Relaxed structures: Cmcm Zr3AlN(021) on P-1 Mg2V2O7(001)

3 cells of Zr3AlN(021) on 4 of Mg2V2O7(001), with [100] along [100]; the film is strained by −0.4% and −2.4% in the plane and +1.2% along its normal. The learned potential PET-MAD placed the film on the substrate, for up to three pairs of terminations. DFT then relaxed up to 6 Å on each side of the interface, with the rest of the substrate held and the rest of the film rigid, and the same atoms of each slab alone.

The interface (18 Al, 32 Mg, 18 N, 112 O, 32 V and 54 Zr atoms), relaxed in r2SCAN+rVV10:
266
Lattice="9.846 0 0 -1.5686 10.6184 0 0 0 48" pbc="T T F"
O 2.635 3.109 7.113
O 7.558 3.109 7.113
O 1.851 8.419 7.113
O 6.774 8.419 7.113
O 0.972 0.848 7.381
O 5.895 0.848 7.381
O 0.188 6.157 7.381
O 5.111 6.157 7.381
Mg 4.03 4.484 7.691
Mg 8.953 4.484 7.691
Mg 3.246 9.793 7.691
Mg 8.169 9.793 7.691
V 1.551 2.268 8.07
V 6.474 2.268 8.07
V 0.766 7.577 8.07
V 5.689 7.577 8.07
O 0.281 3.264 8.652
O 5.204 3.264 8.652
O -0.503 8.573 8.652
O 4.42 8.573 8.652
O 2.878 5.15 9.062
O 7.801 5.15 9.062
O 2.094 10.459 9.062
O 7.017 10.459 9.062
O 2.238 2.033 9.736
O 7.161 2.033 9.736
O 1.454 7.342 9.736
O 6.377 7.342 9.736
V 3.203 0.669 10.386
V 8.126 0.669 10.386
V 2.418 5.978 10.386
V 7.342 5.978 10.386
Mg 0.738 3.04 10.878
Mg 5.661 3.04 10.878
Mg -0.047 8.349 10.878
Mg 4.876 8.349 10.878
O 4.592 1.285 11.164
O 9.515 1.285 11.164
O 3.808 6.594 11.164
O 8.731 6.594 11.164
O 1.476 4.901 11.319
O 6.399 4.901 11.319
O 0.691 10.211 11.319
O 5.614 10.211 11.319
O 4.184 3.85 12.15
O 9.107 3.85 12.15
O 3.4 9.159 12.15
O 8.323 9.159 12.15
O 1.911 2.145 12.402
O 6.834 2.145 12.402
O 1.127 7.454 12.402
O 6.05 7.454 12.402
Mg 0.844 0.385 12.612
Mg 5.767 0.385 12.612
Mg 0.059 5.694 12.612
Mg 4.982 5.694 12.612
V 3.266 2.856 13.175
V 8.189 2.856 13.175
V 2.482 8.165 13.175
V 7.405 8.165 13.175
O 4.317 1.557 13.869
O 9.24 1.557 13.869
O 3.533 6.866 13.869
O 8.456 6.866 13.869
O 2.767 3.76 14.45
O 7.69 3.76 14.45
O 1.983 9.069 14.45
O 6.906 9.069 14.45
O 0.384 5.254 14.621
O 5.307 5.254 14.621
O -0.4 10.564 14.621
O 4.523 10.564 14.621
V 0.088 1.019 15.423
V 5.011 1.019 15.423
V -0.697 6.328 15.423
V 4.226 6.328 15.423
Mg 1.562 4.243 15.934
Mg 6.485 4.243 15.934
Mg 0.778 9.553 15.934
Mg 5.701 9.553 15.934
O 0.874 2.345 16.101
O 5.797 2.345 16.101
O 0.089 7.654 16.101
O 5.013 7.654 16.101
O 3.579 0.575 16.353
O 8.502 0.575 16.353
O 2.794 5.884 16.353
O 7.717 5.884 16.353
O 0.237 5.246 17.193
O 5.16 5.246 17.193
O -0.547 10.556 17.193
O 4.376 10.556 17.193
O 2.942 3.476 17.445
O 7.865 3.476 17.445
O 2.158 8.785 17.445
O 7.081 8.785 17.445
Mg 2.254 1.578 17.613
Mg 7.177 1.578 17.613
Mg 1.469 6.887 17.613
Mg 6.392 6.887 17.613
V 3.728 4.802 18.123
V 8.651 4.802 18.123
V 2.944 10.112 18.123
V 7.867 10.112 18.123
O 3.432 0.567 18.925
O 8.355 0.567 18.925
O 2.647 5.876 18.925
O 7.57 5.876 18.925
O 1.049 2.061 19.096
O 5.972 2.061 19.096
O 0.265 7.37 19.096
O 5.188 7.37 19.096
O -0.501 4.264 19.677
O 4.422 4.264 19.677
O -1.286 9.573 19.677
O 3.638 9.573 19.677
V 0.55 2.966 20.371
V 5.473 2.966 20.371
V -0.234 8.275 20.371
V 4.689 8.275 20.371
Mg 3.757 0.127 20.934
Mg 8.68 0.127 20.934
Mg 2.973 5.437 20.934
Mg 7.896 5.437 20.934
O 1.948 3.662 21.098
O 6.059 8.98 21.115
O 6.783 3.703 21.208
O 1.043 9.011 21.256
O 4.523 2.017 21.417
O 9.47 1.966 21.389
O 3.741 7.262 21.383
O 8.671 7.295 21.392
O 2.353 0.832 22.226
O 7.265 0.887 22.219
O 6.462 6.19 22.23
O 1.619 6.057 22.42
O 3.317 9.839 22.361
O 9.005 4.597 22.529
Mg 7.174 8.102 22.529
Mg 3.01 2.766 22.576
Mg 7.991 2.768 22.553
Mg 2.268 8.089 22.605
O 8.158 9.941 22.63
O 4.053 4.692 22.892
V -0.046 10.294 23.15
V 4.705 10.454 23.158
V 5.709 5.166 23.34
V 0.63 4.979 23.374
O 1.404 3.474 23.744
O 5.799 9.246 23.834
O 0.72 8.799 23.945
O 6.466 3.626 24.031
Mg 8.88 0.185 24.439
Mg 3.241 5.878 24.384
O 7.767 7.658 24.416
O 1.057 0.674 24.529
O 5.848 0.743 24.462
O 3.407 2.167 24.522
O 8.658 2.2 24.475
O 3.023 7.856 24.501
O 5.396 6.265 24.736
O 1.26 5.868 24.922
Mg -0.271 7.248 24.94
Mg 5.217 2.423 25.147
V 1.837 2.239 25.204
O 8.79 5.129 25.235
V 7.945 3.548 25.305
V 6.303 7.991 25.288
V 1.992 8.866 25.511
O 3.545 4.77 26.184
O 6.818 9.864 26.189
O 0.51 9.679 26.433
O 1.375 3.519 26.475
O 6.605 4.446 26.47
O 3.163 9.856 26.48
O 5.042 7.841 26.784
Zr 1.647 5.701 26.991
Zr 5.102 5.78 27.084
Zr 8.255 5.684 27.231
Al 8.144 0.633 27.399
Al 1.774 0.578 27.458
Al 4.954 0.743 27.518
Zr 3.26 3.176 27.796
Zr 6.816 8.495 27.895
Zr 0.022 3.049 28.004
Zr 6.626 3.013 28.029
Zr 0.218 8.396 27.971
Zr 3.509 8.505 28.04
N 4.975 4.307 28.865
N 1.745 4.36 28.947
N 8.257 4.304 28.991
Zr 0.078 0.19 29.883
Zr 6.648 0.164 29.894
Zr 0.118 5.474 29.914
Zr 3.377 5.514 29.907
Zr 3.363 0.19 29.954
Zr 6.638 5.456 30.004
Al 8.318 7.847 30.236
Al 1.781 7.874 30.282
Al 5.127 7.859 30.277
Zr 1.728 2.796 30.633
Zr 4.978 2.793 30.635
Zr 8.29 2.79 30.692
N 1.703 0.635 31.377
N 5.01 0.63 31.391
N 8.281 0.621 31.379
Zr 0.123 9.1 32.205
Zr 3.428 9.099 32.209
Zr 6.706 9.111 32.225
Al 0.098 4.026 32.596
Al 3.38 4.026 32.596
Al 6.662 4.026 32.596
Zr 1.754 6.383 32.808
Zr 5.036 6.383 32.808
Zr 8.318 6.383 32.808
Zr 0.071 1.098 32.854
Zr 3.353 1.098 32.854
Zr 6.635 1.098 32.854
N 0.118 7.488 33.863
N 3.4 7.488 33.863
N 6.682 7.488 33.863
Zr 1.734 3.248 34.857
Zr 5.016 3.248 34.857
Zr 8.298 3.248 34.857
Zr 1.764 8.592 34.908
Zr 5.046 8.592 34.908
Zr 8.328 8.592 34.908
Al 1.707 0.322 35.114
Al 4.989 0.322 35.114
Al 8.271 0.322 35.114
Zr 0.11 5.89 35.511
Zr 3.392 5.89 35.511
Zr 6.674 5.89 35.511
N 0.088 3.736 36.317
N 3.37 3.736 36.317
N 6.652 3.736 36.317
Zr 0.073 1.564 37.06
Zr 3.356 1.564 37.06
Zr 6.638 1.564 37.06
Al 1.764 7.115 37.51
Al 5.046 7.115 37.51
Al 8.328 7.115 37.51
Zr 0.132 9.463 37.744
Zr 3.414 9.463 37.744
Zr 6.696 9.463 37.744
Zr 1.727 4.191 37.768
Zr 5.009 4.191 37.768
Zr 8.291 4.191 37.768
N 0.061 0.005 38.715
N 3.343 0.005 38.715
N 6.625 0.005 38.715
Zr 1.704 1.151 39.694
Zr 4.986 1.151 39.694
Zr 8.268 1.151 39.694
Zr 0.131 6.469 39.937
Zr 3.413 6.469 39.937
Zr 6.695 6.469 39.937
Al 0.07 3.482 40.067
Al 3.352 3.482 40.067
Al 6.634 3.482 40.067
Zr 1.772 9.183 40.473
Zr 5.054 9.183 40.473
Zr 8.336 9.183 40.473
N 1.774 7.194 40.891
N 5.056 7.194 40.891
N 8.338 7.194 40.891

The strained slab of Cmcm Zr3AlN(021) alone (18 Al, 18 N and 54 Zr atoms), relaxed in r2SCAN+rVV10:
90
Lattice="9.846 0 0 -1.5686 10.6184 0 0 0 26.88" pbc="T T F"
Zr 1.742 6.111 6.704
Zr 5.024 6.111 6.704
Zr 8.306 6.111 6.704
Al 1.729 1.081 6.945
Al 5.011 1.081 6.945
Al 8.293 1.081 6.945
Zr 0.097 3.437 7.206
Zr 3.379 3.437 7.206
Zr 6.661 3.437 7.206
Zr 0.101 8.653 7.278
Zr 3.383 8.653 7.277
Zr 6.665 8.653 7.277
N 1.737 4.496 8.265
N 5.019 4.496 8.265
N 8.301 4.497 8.265
Zr 0.07 0.16 9.172
Zr 3.351 0.16 9.172
Zr 6.633 0.16 9.172
Zr 0.098 5.552 9.351
Zr 3.38 5.552 9.351
Zr 6.662 5.552 9.351
Al 1.747 7.875 9.454
Al 5.029 7.875 9.454
Al 8.311 7.876 9.454
Zr 1.727 2.823 9.852
Zr 5.009 2.823 9.852
Zr 8.291 2.823 9.852
N 1.708 0.661 10.648
N 4.99 0.661 10.648
N 8.272 0.661 10.648
Zr 0.119 9.108 11.456
Zr 3.401 9.108 11.456
Zr 6.683 9.108 11.456
Al 0.092 4.046 11.86
Al 3.374 4.046 11.86
Al 6.656 4.046 11.86
Zr 0.064 1.118 12.117
Zr 3.346 1.118 12.117
Zr 6.628 1.118 12.117
Zr 1.748 6.403 12.072
Zr 5.03 6.403 12.072
Zr 8.312 6.403 12.072
N 0.111 7.508 13.126
N 3.394 7.508 13.126
N 6.676 7.508 13.126
Zr 1.727 3.268 14.12
Zr 5.01 3.268 14.12
Zr 8.291 3.268 14.12
Zr 1.758 8.612 14.172
Zr 5.04 8.612 14.172
Zr 8.322 8.612 14.172
Al 1.7 0.342 14.378
Al 4.982 0.342 14.378
Al 8.264 0.342 14.378
Zr 0.104 5.91 14.775
Zr 3.386 5.91 14.775
Zr 6.668 5.91 14.775
N 0.082 3.756 15.58
N 3.364 3.756 15.58
N 6.646 3.756 15.58
Zr 0.067 1.584 16.324
Zr 3.349 1.584 16.324
Zr 6.631 1.584 16.324
Al 1.757 7.135 16.774
Al 5.04 7.135 16.774
Al 8.322 7.135 16.774
Zr 1.721 4.211 17.032
Zr 5.003 4.211 17.032
Zr 8.285 4.211 17.032
Zr 0.126 9.483 17.008
Zr 3.408 9.483 17.008
Zr 6.69 9.483 17.008
N 0.055 0.025 17.978
N 3.337 0.025 17.978
N 6.619 0.025 17.978
Zr 1.697 1.171 18.958
Zr 4.979 1.171 18.958
Zr 8.261 1.171 18.958
Zr 0.124 6.489 19.201
Zr 3.406 6.489 19.201
Zr 6.688 6.489 19.201
Al 0.064 3.502 19.33
Al 3.346 3.502 19.33
Al 6.628 3.502 19.33
Zr 1.766 9.203 19.736
Zr 5.048 9.203 19.736
Zr 8.33 9.203 19.736
N 1.768 7.214 20.155
N 5.05 7.214 20.155
N 8.332 7.214 20.155

The interface (18 Al, 32 Mg, 18 N, 112 O, 32 V and 54 Zr atoms), relaxed in r2SCAN+rVV10:
266
Lattice="9.846 0 0 -1.5686 10.6184 0 0 0 48" pbc="T T F"
O 2.635 3.109 7.287
O 7.558 3.109 7.287
O 1.851 8.419 7.287
O 6.774 8.419 7.287
O 0.972 0.848 7.555
O 5.895 0.848 7.555
O 0.188 6.157 7.555
O 5.111 6.157 7.555
Mg 4.03 4.484 7.866
Mg 8.953 4.484 7.866
Mg 3.246 9.793 7.866
Mg 8.169 9.793 7.866
V 1.551 2.268 8.244
V 6.474 2.268 8.244
V 0.766 7.577 8.244
V 5.689 7.577 8.244
O 0.281 3.264 8.826
O 5.204 3.264 8.826
O -0.503 8.573 8.826
O 4.42 8.573 8.826
O 2.878 5.15 9.236
O 7.801 5.15 9.236
O 2.094 10.459 9.236
O 7.017 10.459 9.236
O 2.238 2.033 9.91
O 7.161 2.033 9.91
O 1.454 7.342 9.91
O 6.377 7.342 9.91
V 3.203 0.669 10.56
V 8.126 0.669 10.56
V 2.418 5.978 10.56
V 7.342 5.978 10.56
Mg 0.738 3.04 11.052
Mg 5.661 3.04 11.052
Mg -0.047 8.349 11.052
Mg 4.876 8.349 11.052
O 4.592 1.285 11.338
O 9.515 1.285 11.338
O 3.808 6.594 11.338
O 8.731 6.594 11.338
O 1.476 4.901 11.493
O 6.399 4.901 11.493
O 0.691 10.211 11.493
O 5.614 10.211 11.493
O 4.184 3.85 12.324
O 9.107 3.85 12.324
O 3.4 9.159 12.324
O 8.323 9.159 12.324
O 1.911 2.145 12.576
O 6.834 2.145 12.576
O 1.127 7.454 12.576
O 6.05 7.454 12.576
Mg 0.844 0.385 12.787
Mg 5.767 0.385 12.787
Mg 0.059 5.694 12.787
Mg 4.982 5.694 12.787
V 3.266 2.856 13.349
V 8.189 2.856 13.349
V 2.482 8.165 13.349
V 7.405 8.165 13.349
O 4.317 1.557 14.043
O 9.24 1.557 14.043
O 3.533 6.866 14.043
O 8.456 6.866 14.043
O 2.767 3.76 14.624
O 7.69 3.76 14.624
O 1.983 9.069 14.624
O 6.906 9.069 14.624
O 0.384 5.254 14.795
O 5.307 5.254 14.795
O -0.4 10.564 14.795
O 4.523 10.564 14.795
V 0.088 1.019 15.597
V 5.011 1.019 15.597
V -0.697 6.328 15.597
V 4.226 6.328 15.597
Mg 1.562 4.243 16.108
Mg 6.485 4.243 16.108
Mg 0.778 9.553 16.108
Mg 5.701 9.553 16.108
O 0.874 2.345 16.275
O 5.797 2.345 16.275
O 0.089 7.654 16.275
O 5.013 7.654 16.275
O 3.579 0.575 16.527
O 8.502 0.575 16.527
O 2.794 5.884 16.527
O 7.717 5.884 16.527
O 0.237 5.246 17.367
O 5.16 5.246 17.367
O -0.547 10.556 17.367
O 4.376 10.556 17.367
O 2.942 3.476 17.619
O 7.865 3.476 17.619
O 2.158 8.785 17.619
O 7.081 8.785 17.619
Mg 2.254 1.578 17.787
Mg 7.177 1.578 17.787
Mg 1.469 6.887 17.787
Mg 6.392 6.887 17.787
V 3.728 4.802 18.297
V 8.651 4.802 18.297
V 2.944 10.112 18.297
V 7.867 10.112 18.297
O 3.432 0.567 19.099
O 8.355 0.567 19.099
O 2.647 5.876 19.099
O 7.57 5.876 19.099
O 1.049 2.061 19.27
O 5.972 2.061 19.27
O 0.265 7.37 19.27
O 5.188 7.37 19.27
O -0.501 4.264 19.851
O 4.422 4.264 19.851
O -1.286 9.573 19.851
O 3.638 9.573 19.851
V 0.55 2.966 20.545
V 5.473 2.966 20.545
V -0.234 8.275 20.545
V 4.689 8.275 20.545
Mg 3.757 0.127 21.108
Mg 8.68 0.127 21.108
Mg 2.973 5.437 21.108
Mg 7.896 5.437 21.108
O 1.928 3.65 21.304
O 6.818 3.661 21.345
O 6.043 8.97 21.331
O 1.082 9.062 21.302
O 4.519 1.993 21.563
O 9.456 1.981 21.574
O 3.733 7.288 21.561
O 8.662 7.297 21.559
O 1.367 6.247 22.132
O 6.405 6.243 22.282
O 7.178 0.813 22.359
O 2.456 0.817 22.546
Mg 2.179 8.021 22.649
Mg 3.056 2.819 22.724
Mg 7.951 2.782 22.749
O 8.996 4.586 22.72
Mg 7.219 8.093 22.711
O 3.27 9.854 22.684
O 4.108 4.672 22.835
O 8.199 9.948 22.756
V 0.568 5.332 23.338
V -0.06 10.243 23.378
V 4.635 10.563 23.446
V 5.552 5.38 23.474
O 0.668 8.749 23.882
O 1.65 4.146 24.001
O 6.668 4.271 24.246
O 5.367 9.17 24.279
O 2.49 6.944 24.54
O 5.623 1.078 24.595
O 8.117 2.1 24.579
O 7.714 7.417 24.558
O 3.55 2.703 24.699
O 5.238 6.511 24.718
O 0.061 6.139 24.821
O 1.415 0.437 24.87
Mg 3.683 0.752 25.132
Mg 3.941 8.035 25.139
Mg 8.042 5.469 25.235
Mg 9.41 0.914 25.301
V 2.93 4.132 25.319
V 1.157 7.638 25.441
V 6.614 8.1 25.64
V 6.834 2.578 25.735
O 2.505 9.391 25.694
O 7.05 9.853 26.056
O 5.368 3.452 26.579
O 1.803 3.562 26.63
O 8.053 3.755 26.639
O 0.091 8.627 26.743
O 5.018 7.944 26.857
O 3.5 5.381 27.021
N 6.766 1.288 27.052
N 3.445 1.165 27.166
N 0.06 1.264 27.263
Zr 1.791 9.771 27.604
Zr 8.373 9.804 27.69
Zr 5.186 9.912 27.688
Al 5.09 4.769 27.771
Al 1.715 4.931 27.812
Al 8.269 4.941 28.014
Zr 1.776 1.991 28.091
Zr 5.031 1.962 28.147
Zr 8.357 2.143 28.191
Zr 3.454 7.23 28.31
Zr 0.138 7.205 28.384
Zr 6.647 7.238 28.387
N 1.792 8.352 29.37
N 8.34 8.351 29.394
N 5.053 8.422 29.454
Zr 3.407 4.229 30.331
Zr 0.116 4.269 30.29
Zr 6.646 4.29 30.315
Zr 0.162 9.528 30.423
Zr 6.725 9.549 30.411
Zr 3.425 9.561 30.372
Al 0.12 1.308 30.575
Al 3.361 1.303 30.586
Al 6.657 1.32 30.554
Zr 1.783 6.841 31.048
Zr 5.032 6.862 31.059
Zr 8.344 6.85 31.074
N 1.756 4.67 31.778
N 5.027 4.682 31.788
N 8.319 4.674 31.782
Zr 1.737 2.532 32.59
Zr 5.019 2.532 32.59
Zr 8.301 2.532 32.59
Al 0.139 8.105 32.988
Al 3.421 8.105 32.988
Al 6.703 8.105 32.988
Zr 0.112 5.178 33.246
Zr 3.394 5.178 33.246
Zr 6.676 5.178 33.246
Zr -1.487 10.463 33.2
Zr 1.795 10.463 33.2
Zr 5.077 10.463 33.2
N 1.728 0.949 34.255
N 5.01 0.949 34.255
N 8.292 0.949 34.255
Zr 1.775 7.328 35.249
Zr 5.057 7.328 35.249
Zr 8.339 7.328 35.249
Zr 0.092 2.053 35.3
Zr 3.374 2.053 35.3
Zr 6.656 2.053 35.3
Al 1.748 4.402 35.506
Al 5.03 4.402 35.506
Al 8.312 4.402 35.506
Zr 0.151 9.983 35.944
Zr 3.433 9.983 35.944
Zr 6.715 9.983 35.944
N 0.13 7.801 36.699
N 3.412 7.801 36.699
N 6.694 7.801 36.699
Zr 0.115 5.638 37.52
Zr 3.397 5.638 37.52
Zr 6.679 5.638 37.52
Al 0.088 0.584 37.939
Al 3.37 0.584 37.939
Al 6.652 0.584 37.939
Zr 1.739 2.908 38.015
Zr 5.021 2.908 38.015
Zr 8.303 2.908 38.015
Zr 1.769 8.293 38.174
Zr 5.051 8.293 38.174
Zr 8.333 8.293 38.174
N 0.101 3.96 39.075
N 3.383 3.96 39.075
N 6.665 3.96 39.075
Zr 0.155 10.385 40.109
Zr 3.437 10.385 40.109
Zr 6.719 10.385 40.109
Zr 1.748 4.969 40.196
Zr 5.03 4.969 40.196
Zr 8.312 4.969 40.196
Al 0.114 7.347 40.406
Al 3.396 7.347 40.406
Al 6.678 7.347 40.406
Zr 0.097 2.317 40.643
Zr 3.379 2.317 40.643
Zr 6.661 2.317 40.643

The strained slab of Cmcm Zr3AlN(021) alone (18 Al, 18 N and 54 Zr atoms), relaxed in r2SCAN+rVV10:
90
Lattice="9.846 0 0 -1.5686 10.6184 0 0 0 26.88" pbc="T T F"
N -0.039 1.244 6.733
N 3.243 1.244 6.733
N 6.525 1.244 6.733
Zr 1.669 9.892 7.214
Zr 4.951 9.892 7.213
Zr 8.233 9.892 7.214
Al 1.651 4.98 7.535
Al 4.933 4.98 7.535
Al 8.215 4.98 7.535
Zr 1.604 1.977 7.703
Zr 4.886 1.977 7.703
Zr 8.168 1.977 7.703
Zr 0.017 7.279 7.905
Zr 3.299 7.279 7.905
Zr 6.581 7.279 7.905
N 1.663 8.393 8.906
N 4.945 8.393 8.906
N 8.227 8.393 8.906
Zr -0.002 4.237 9.817
Zr 3.28 4.237 9.817
Zr 6.562 4.237 9.817
Zr 0.027 9.553 9.908
Zr 3.309 9.553 9.908
Zr 6.592 9.553 9.908
Al -0.035 1.284 10.11
Al 3.247 1.284 10.11
Al 6.529 1.284 10.11
Zr 1.654 6.83 10.545
Zr 4.936 6.83 10.545
Zr 8.218 6.83 10.545
N 1.637 4.654 11.292
N 4.919 4.654 11.292
N 8.201 4.654 11.292
Zr 1.619 2.512 12.103
Zr 4.901 2.512 12.103
Zr 8.183 2.512 12.103
Al 0.021 8.086 12.501
Al 3.303 8.086 12.501
Al 6.585 8.086 12.501
Zr 1.677 10.443 12.713
Zr 4.959 10.443 12.713
Zr 8.241 10.443 12.713
Zr -0.006 5.158 12.758
Zr 3.276 5.158 12.758
Zr 6.558 5.158 12.758
N 1.61 0.93 13.768
N 4.892 0.93 13.768
N 8.174 0.93 13.768
Zr -0.026 2.033 14.813
Zr 3.256 2.033 14.813
Zr 6.538 2.033 14.813
Zr 1.657 7.308 14.761
Zr 4.939 7.308 14.761
Zr 8.221 7.308 14.761
Al 1.63 4.382 15.019
Al 4.912 4.382 15.019
Al 8.194 4.382 15.019
Zr 0.033 9.963 15.457
Zr 3.315 9.963 15.457
Zr 6.597 9.963 15.457
N 0.012 7.781 16.212
N 3.294 7.781 16.212
N 6.576 7.781 16.212
Zr -0.003 5.619 17.032
Zr 3.279 5.619 17.032
Zr 6.561 5.619 17.032
Al -0.03 0.564 17.451
Al 3.252 0.564 17.451
Al 6.534 0.564 17.451
Zr 1.621 2.888 17.527
Zr 4.903 2.888 17.527
Zr 8.185 2.888 17.527
Zr 1.651 8.273 17.687
Zr 4.933 8.273 17.687
Zr 8.215 8.273 17.687
N -0.017 3.94 18.588
N 3.265 3.94 18.588
N 6.547 3.94 18.588
Zr 0.037 10.365 19.622
Zr 3.319 10.365 19.622
Zr 6.601 10.365 19.622
Zr 1.63 4.949 19.709
Zr 4.912 4.949 19.709
Zr 8.194 4.949 19.709
Al -0.004 7.327 19.919
Al 3.278 7.327 19.919
Al 6.56 7.327 19.919
Zr -0.021 2.297 20.156
Zr 3.261 2.297 20.156
Zr 6.543 2.297 20.156
